Relaxed structures: Pm-3m ScAl3(100) on Pm-3m PdCu3(100)

4 cells of ScAl3(100) on 5 of PdCu3(100), with [001] along [012]; the film is strained by +0.4% and +0.4% in the plane and −0.1% along its normal. The learned potential PET-MAD placed the film on the substrate, for up to three pairs of terminations. DFT then relaxed up to 6 Å on each side of the interface, with the rest of the substrate held and the rest of the film rigid, and the same atoms of each slab alone.

The interface (36 Al, 60 Cu, 20 Pd and 12 Sc atoms), relaxed in r2SCAN+rVV10:
128
Lattice="3.6652 7.3305 0 -7.3305 3.6652 0 0 0 38.4" pbc="T T F"
Cu -0.005 1.832 6.792
Cu -5.502 3.663 6.792
Cu -1.836 3.663 6.792
Cu 1.829 3.663 6.792
Cu -3.67 5.497 6.792
Cu -0.005 5.497 6.792
Cu -1.836 7.328 6.792
Cu 1.829 7.328 6.792
Cu -3.67 9.162 6.792
Cu -0.005 9.162 6.792
Cu -1.837 1.832 8.566
Pd -3.669 3.664 8.557
Pd -0.004 3.664 8.557
Cu -5.502 5.497 8.566
Cu -1.837 5.497 8.566
Cu 1.828 5.497 8.566
Pd -3.669 7.33 8.557
Pd -0.004 7.33 8.557
Pd 3.662 7.33 8.557
Cu -1.837 9.162 8.566
Cu -0.009 1.832 10.386
Cu -5.5 3.663 10.386
Cu -1.835 3.664 10.386
Cu 1.83 3.664 10.386
Cu -3.674 5.497 10.386
Cu -0.009 5.498 10.386
Cu -1.835 7.329 10.386
Cu 1.83 7.329 10.386
Cu -3.674 9.163 10.386
Cu -0.009 9.163 10.386
Pd 0 0 12.191
Cu -1.833 1.833 12.191
Pd -3.665 3.665 12.191
Pd 0 3.665 12.191
Cu -5.498 5.498 12.191
Cu -1.833 5.498 12.191
Cu 1.833 5.498 12.191
Pd -3.665 7.33 12.191
Pd 0 7.33 12.191
Cu -1.833 9.163 12.191
Cu -3.665 1.833 14.023
Cu 0 1.833 14.023
Cu -5.498 3.665 14.023
Cu -1.833 3.665 14.023
Cu 1.833 3.665 14.023
Cu -3.665 5.498 14.023
Cu 0 5.498 14.023
Cu -1.833 7.331 14.023
Cu 1.833 7.33 14.023
Cu -3.665 9.163 14.023
Cu -1.832 1.833 15.814
Cu -5.504 5.498 15.835
Cu -1.832 5.492 15.835
Cu 1.833 5.504 15.835
Pd -3.665 7.331 15.813
Cu -1.826 9.163 15.835
Pd -3.657 3.668 15.851
Pd 0.003 3.658 15.851
Pd -0.003 7.339 15.851
Pd 3.658 7.328 15.851
Cu -5.497 3.666 17.629
Cu -3.684 5.54 17.645
Cu 0 5.498 17.629
Cu -1.874 7.312 17.645
Cu -5.457 7.35 17.645
Cu -3.646 9.122 17.645
Cu -3.625 1.841 17.663
Cu -0.04 1.825 17.662
Cu -1.825 3.626 17.663
Cu 1.825 7.371 17.662
Cu -5.531 5.508 19.318
Cu -1.842 5.465 19.319
Cu 1.843 5.532 19.319
Cu -1.799 9.154 19.319
Cu -1.832 1.833 19.609
Pd -3.674 3.718 19.555
Pd 0.052 3.675 19.555
Pd -0.051 7.322 19.555
Pd -3.656 10.945 19.555
Pd -3.665 7.331 19.851
Al 0.17 1.65 21.311
Al -3.834 2.016 21.311
Al -1.649 3.835 21.311
Al 1.65 7.162 21.311
Al 1.682 4.192 21.382
Al -4.19 5.348 21.381
Al -1.682 6.807 21.382
Al -3.14 9.315 21.381
Sc -5.498 3.667 23.44
Sc 0 5.5 23.44
Sc -1.833 1.834 23.536
Sc -3.665 7.332 23.521
Al 0.927 2.752 23.62
Al -2.75 4.594 23.62
Al 2.751 6.406 23.62
Al -0.927 8.247 23.62
Al -0.005 0.895 25.593
Al -3.66 2.774 25.593
Al -0.893 3.662 25.593
Al 1.842 4.614 25.592
Al -4.611 5.509 25.592
Al -1.842 6.386 25.592
Al 0.893 7.338 25.593
Al -2.719 9.155 25.592
Sc -1.833 1.834 27.638
Al 0.918 2.752 27.647
Sc -5.498 3.667 27.638
Al -2.747 4.584 27.647
Sc 0 5.5 27.638
Al 2.751 6.417 27.647
Sc -3.666 7.332 27.638
Al -0.915 8.249 27.647
Al 0.002 0.923 29.707
Al -3.663 2.756 29.707
Al -0.917 3.67 29.707
Al 1.834 4.588 29.707
Al -4.583 5.503 29.707
Al -1.831 6.421 29.707
Al 0.915 7.336 29.707
Al -2.75 9.168 29.707
Sc -1.836 1.837 31.708
Al 0.916 2.755 31.734
Sc -5.501 3.669 31.708
Al -2.749 4.588 31.734
Sc -0.003 5.502 31.708
Al 2.749 6.42 31.734
Sc -3.668 7.335 31.708
Al -0.917 8.253 31.734

The strained slab of Pm-3m ScAl3(100) alone (36 Al and 12 Sc atoms), relaxed in r2SCAN+rVV10:
48
Lattice="3.6652 7.3305 0 -7.3305 3.6652 0 0 0 24" pbc="T T F"
Al 0.001 0.918 6.874
Al -3.664 2.751 6.874
Al -0.916 3.667 6.875
Al 1.833 4.584 6.874
Al -4.581 5.5 6.875
Al -1.832 6.416 6.874
Al 0.917 7.332 6.875
Al -2.748 9.165 6.875
Al 0.917 2.751 8.883
Al -2.748 4.584 8.883
Al 2.75 6.416 8.883
Al -0.916 8.249 8.883
Sc -1.832 1.835 8.951
Sc -5.497 3.667 8.951
Sc 0.001 5.5 8.951
Sc -3.664 7.333 8.951
Al 0.001 0.918 10.997
Al -3.664 2.751 10.997
Al -0.916 3.667 10.997
Al 1.833 4.584 10.997
Al -4.581 5.5 10.997
Al -1.832 6.416 10.997
Al 0.917 7.332 10.997
Al -2.748 9.165 10.997
Sc -1.832 1.834 13.027
Al 0.918 2.751 13.036
Sc -5.498 3.667 13.027
Al -2.747 4.584 13.036
Sc 0 5.499 13.027
Al 2.751 6.417 13.036
Sc -3.665 7.332 13.027
Al -0.914 8.249 13.036
Al 0.002 0.923 15.096
Al -3.663 2.755 15.096
Al -0.917 3.67 15.096
Al 1.835 4.588 15.096
Al -4.582 5.503 15.096
Al -1.83 6.421 15.096
Al 0.916 7.335 15.096
Al -2.749 9.168 15.096
Sc -1.835 1.836 17.097
Al 0.917 2.755 17.123
Sc -5.501 3.669 17.097
Al -2.749 4.587 17.123
Sc -0.003 5.502 17.097
Al 2.749 6.42 17.123
Sc -3.668 7.334 17.097
Al -0.916 8.253 17.123

The interface (36 Al, 60 Cu, 20 Pd and 12 Sc atoms), relaxed in r2SCAN+rVV10:
128
Lattice="3.6652 7.3305 0 -7.3305 3.6652 0 0 0 38.4" pbc="T T F"
Pd -3.668 3.664 6.769
Pd -0.002 3.664 6.769
Pd -3.668 7.33 6.769
Pd -0.002 7.33 6.769
Pd 3.663 7.33 6.769
Cu -1.833 1.831 6.931
Cu -5.498 5.496 6.931
Cu -1.833 5.496 6.931
Cu 1.832 5.496 6.931
Cu -1.833 9.161 6.931
Cu -3.664 1.832 8.611
Cu 0.002 1.832 8.611
Cu -5.499 3.663 8.611
Cu -1.834 3.663 8.611
Cu 1.831 3.663 8.611
Cu -3.664 5.497 8.611
Cu 0.002 5.497 8.611
Cu -1.834 7.328 8.611
Cu 1.831 7.328 8.611
Cu -3.664 9.162 8.611
Pd 0 -0.001 10.433
Cu -1.834 1.832 10.438
Pd -3.665 3.665 10.433
Pd 0 3.665 10.433
Cu -5.499 5.497 10.438
Cu -1.834 5.497 10.438
Cu 1.831 5.497 10.438
Pd -3.665 7.33 10.433
Pd 0 7.33 10.433
Cu -1.834 9.162 10.438
Cu -3.665 1.833 12.239
Cu 0 1.833 12.239
Cu -5.498 3.665 12.239
Cu -1.833 3.665 12.239
Cu 1.833 3.665 12.239
Cu -3.665 5.498 12.239
Cu 0 5.498 12.239
Cu -1.833 7.331 12.239
Cu 1.833 7.33 12.239
Cu -3.665 9.163 12.239
Pd 0 0 14.072
Cu -1.833 1.833 14.072
Pd -3.665 3.665 14.072
Pd 0 3.665 14.072
Cu -5.498 5.498 14.072
Cu -1.833 5.498 14.072
Cu 1.833 5.498 14.072
Pd -3.665 7.33 14.072
Pd 0 7.33 14.072
Cu -1.833 9.163 14.072
Cu -3.665 1.833 15.866
Cu 0.003 1.842 15.886
Cu -5.489 3.663 15.886
Cu -1.812 3.664 15.896
Cu 1.833 3.666 15.866
Cu -3.666 5.478 15.896
Cu 0.002 5.518 15.896
Cu -1.852 7.332 15.896
Cu 1.824 7.333 15.886
Cu -3.668 9.154 15.886
Pd 0 0 17.689
Cu -1.825 1.818 17.676
Pd -3.641 3.609 17.721
Pd 0.057 3.689 17.721
Cu -5.512 5.491 17.676
Cu -1.832 5.498 17.682
Cu 1.848 5.506 17.676
Pd -3.722 7.307 17.72
Pd -0.023 7.388 17.72
Cu -1.839 9.178 17.676
Cu -0.062 1.847 19.495
Cu -1.783 3.637 19.483
Cu -5.484 3.729 19.495
Cu -3.693 5.45 19.483
Cu 0.029 5.548 19.483
Cu 1.819 7.269 19.495
Cu -1.881 7.359 19.483
Cu -3.602 9.15 19.495
Cu -3.665 1.834 19.78
Cu 1.833 3.666 19.779
Al -3.296 3.841 21.346
Al -0.174 4.035 21.346
Al -3.49 6.963 21.346
Al -0.368 7.157 21.346
Al -1.636 1.417 21.396
Al -5.915 5.303 21.396
Al 2.251 5.696 21.396
Al -2.028 9.583 21.396
Sc -1.832 5.5 23.444
Sc 0.001 0.002 23.525
Sc -3.665 1.835 23.532
Sc 1.833 3.667 23.532
Al -0.917 2.746 23.645
Al -4.586 4.585 23.645
Al 0.922 6.415 23.645
Al -2.747 8.254 23.645
Al 0.894 1.848 25.608
Al -5.484 2.775 25.608
Al -2.724 3.664 25.596
Al 0.004 4.609 25.596
Al -3.668 6.392 25.596
Al -0.94 7.336 25.596
Al 1.82 8.226 25.608
Al -4.558 9.152 25.608
Sc 0 0.002 27.641
Sc -3.665 1.835 27.641
Al -0.914 2.752 27.65
Sc 1.833 3.667 27.641
Al -4.58 4.585 27.65
Sc -1.832 5.5 27.641
Al 0.918 6.417 27.65
Al -2.747 8.25 27.65
Al -1.83 0.923 29.71
Al 0.916 1.838 29.71
Al -5.496 2.756 29.71
Al -2.749 3.671 29.71
Al 0.002 4.589 29.71
Al 2.748 5.503 29.71
Al -3.663 6.421 29.71
Al -0.917 7.336 29.71
Sc -0.003 0.004 31.711
Sc -3.668 1.837 31.711
Al -0.916 2.755 31.738
Sc 1.83 3.67 31.711
Al -4.581 4.588 31.738
Sc -1.835 5.502 31.711
Al 0.917 6.421 31.738
Al -2.749 8.253 31.738

The interface (36 Al, 60 Cu, 20 Pd and 12 Sc atoms), relaxed in r2SCAN+rVV10:
128
Lattice="3.6652 7.3305 0 -7.3305 3.6652 0 0 0 38.4" pbc="T T F"
Cu -0.005 1.832 6.683
Cu -5.502 3.663 6.683
Cu -1.836 3.663 6.683
Cu 1.829 3.663 6.683
Cu -3.67 5.497 6.683
Cu -0.005 5.497 6.683
Cu -1.836 7.328 6.683
Cu 1.829 7.328 6.683
Cu -3.67 9.162 6.683
Cu -0.005 9.162 6.683
Pd -3.669 3.664 8.448
Pd -0.004 3.664 8.448
Pd -3.669 7.33 8.448
Pd -0.004 7.33 8.448
Pd 3.662 7.33 8.448
Cu -1.837 1.832 8.457
Cu -5.502 5.497 8.457
Cu -1.837 5.497 8.457
Cu 1.828 5.497 8.457
Cu -1.837 9.162 8.457
Cu -0.009 1.832 10.277
Cu -5.5 3.663 10.277
Cu -1.835 3.664 10.277
Cu 1.83 3.664 10.277
Cu -3.674 5.497 10.277
Cu -0.009 5.498 10.277
Cu -1.835 7.329 10.277
Cu 1.83 7.329 10.277
Cu -3.674 9.163 10.277
Cu -0.009 9.163 10.277
Pd 0 0 12.081
Cu -1.833 1.833 12.081
Pd -3.665 3.665 12.081
Pd 0 3.665 12.081
Cu -5.498 5.498 12.081
Cu -1.833 5.498 12.081
Cu 1.833 5.498 12.081
Pd -3.665 7.33 12.081
Pd 0 7.33 12.081
Cu -1.833 9.163 12.081
Cu -3.665 1.833 13.914
Cu 0 1.833 13.914
Cu -5.498 3.665 13.914
Cu -1.833 3.665 13.914
Cu 1.833 3.665 13.914
Cu -3.665 5.498 13.914
Cu 0 5.498 13.914
Cu -1.833 7.331 13.914
Cu 1.833 7.33 13.914
Cu -3.665 9.163 13.914
Cu -1.832 1.833 15.706
Pd -3.672 3.674 15.744
Pd 0.004 3.651 15.74
Cu -5.503 5.499 15.73
Cu -1.829 5.494 15.727
Cu 1.83 5.502 15.726
Pd -3.665 7.33 15.707
Pd -0.003 7.344 15.74
Cu -1.826 9.162 15.73
Pd -3.657 10.987 15.744
Cu -1.84 3.61 17.525
Cu 0.002 5.498 17.509
Cu -3.672 5.563 17.529
Cu 1.842 7.385 17.525
Cu -3.657 9.098 17.529
Cu -3.653 1.848 17.575
Cu -0.01 1.817 17.575
Cu -5.497 3.665 17.559
Cu -5.479 7.329 17.552
Cu -1.85 7.333 17.551
Cu -1.81 5.463 19.207
Cu 1.813 5.533 19.209
Cu -5.533 5.508 19.292
Cu -1.794 9.153 19.291
Pd 0.009 3.674 19.405
Pd -3.642 3.774 19.409
Pd -0.006 7.322 19.405
Pd -3.685 10.886 19.409
Cu -1.831 1.833 19.487
Pd -3.663 7.33 19.648
Al -1.351 3.785 21.39
Al -4.22 5.389 21.384
Al 1.358 7.208 21.388
Al -3.104 9.271 21.385
Sc 0.197 1.261 21.518
Sc -3.856 2.402 21.517
Sc 1.623 4.284 21.501
Sc -1.617 6.709 21.501
Al -1.829 1.832 23.534
Al -2.748 4.597 23.54
Al 2.754 6.397 23.54
Al -5.495 3.664 23.555
Al 0.003 5.497 23.569
Al -3.662 7.33 23.56
Al 0.929 2.757 23.711
Al -0.922 8.237 23.711
Sc -0.007 0.896 25.625
Sc -3.651 2.767 25.625
Al -0.909 3.664 25.627
Sc 1.843 4.599 25.638
Al -4.589 5.499 25.632
Sc -1.836 6.395 25.638
Al 0.916 7.331 25.627
Al -2.735 9.161 25.632
Al -1.828 1.831 27.685
Al 0.919 2.749 27.684
Al -5.494 3.664 27.685
Al -2.747 4.582 27.684
Al 0.004 5.496 27.685
Al 2.751 6.414 27.684
Al -3.661 7.329 27.685
Al -0.914 8.247 27.684
Sc 0.002 0.915 29.708
Sc -3.663 2.747 29.708
Sc 1.834 4.58 29.708
Sc -1.831 6.412 29.708
Al -0.913 3.665 29.768
Al -4.578 5.498 29.768
Al 0.92 7.331 29.768
Al -2.745 9.163 29.768
Al -1.83 1.836 31.802
Al 0.919 2.748 31.799
Al -5.495 3.668 31.802
Al -2.746 4.58 31.799
Al 0.003 5.501 31.802
Al 2.752 6.413 31.799
Al -3.662 7.333 31.802
Al -0.914 8.246 31.799

The strained slab of Pm-3m ScAl3(100) alone (36 Al and 12 Sc atoms), relaxed in r2SCAN+rVV10:
48
Lattice="3.6652 7.3305 0 -7.3305 3.6652 0 0 0 24" pbc="T T F"
Sc 0.006 0.915 6.881
Sc -3.66 2.747 6.881
Sc 1.838 4.58 6.881
Sc -1.827 6.413 6.881
Al -0.911 3.664 6.986
Al -4.576 5.497 6.987
Al 0.922 7.329 6.987
Al -2.744 9.162 6.987
Al -1.827 1.831 8.918
Al 0.922 2.748 8.918
Al -5.492 3.663 8.918
Al -2.743 4.58 8.918
Al 0.006 5.496 8.918
Al 2.755 6.413 8.918
Al -3.659 7.329 8.918
Al -0.911 8.245 8.918
Sc 0.006 0.914 10.963
Sc -3.659 2.747 10.963
Al -0.91 3.663 10.974
Sc 1.839 4.579 10.963
Al -4.576 5.496 10.974
Sc -1.827 6.412 10.963
Al 0.922 7.329 10.974
Al -2.743 9.161 10.974
Al -1.826 1.829 13.007
Al 0.921 2.747 13.007
Al -5.491 3.662 13.007
Al -2.744 4.58 13.007
Al 0.007 5.495 13.007
Al 2.754 6.412 13.007
Al -3.658 7.327 13.007
Al -0.911 8.245 13.007
Sc 0.004 0.913 15.03
Sc -3.661 2.745 15.03
Sc 1.837 4.578 15.03
Sc -1.828 6.41 15.03
Al -0.91 3.664 15.091
Al -4.575 5.496 15.091
Al 0.922 7.329 15.091
Al -2.743 9.161 15.091
Al -1.827 1.834 17.124
Al 0.922 2.746 17.121
Al -5.493 3.666 17.124
Al -2.744 4.579 17.121
Al 0.005 5.499 17.124
Al 2.754 6.411 17.121
Al -3.66 7.332 17.124
Al -0.911 8.244 17.121
